Relaxed crystal structures

CoZn2 (I41/amd), relaxed in r2SCAN:
{"group": "I4_1/amd", "origin": 2, "cell": {"a": 3.684, "c": 22.43}, "sites": [["Co", "8e", 0, 0.25, 0.2934], ["Zn", "8e", 0, 0.25, 0.1252], ["Zn", "8e", 0, 0.25, 0.7891]]}

MgZn2 (I41/amd), relaxed in r2SCAN:
{"group": "I4_1/amd", "origin": 2, "cell": {"a": 3.996, "c": 24.431}, "sites": [["Mg", "8e", 0, 0.25, 0.2952], ["Zn", "8e", 0, 0.25, 0.1257], ["Zn", "8e", 0, 0.25, 0.7946]]}

PuPb2 (I41/amd), relaxed in r2SCAN:
{"group": "I4_1/amd", "origin": 2, "cell": {"a": 4.754, "c": 30.72}, "sites": [["Pu", "8e", 0, 0.25, 0.2987], ["Pb", "8e", 0, 0.25, 0.1235], ["Pb", "8e", 0, 0.25, 0.7879]]}

YPb2 (I41/amd), relaxed in r2SCAN:
{"group": "I4_1/amd", "origin": 2, "cell": {"a": 4.58, "c": 32.554}, "sites": [["Y", "8e", 0, 0.25, 0.3015], ["Pb", "8e", 0, 0.25, 0.1244], ["Pb", "8e", 0, 0.25, 0.7841]]}
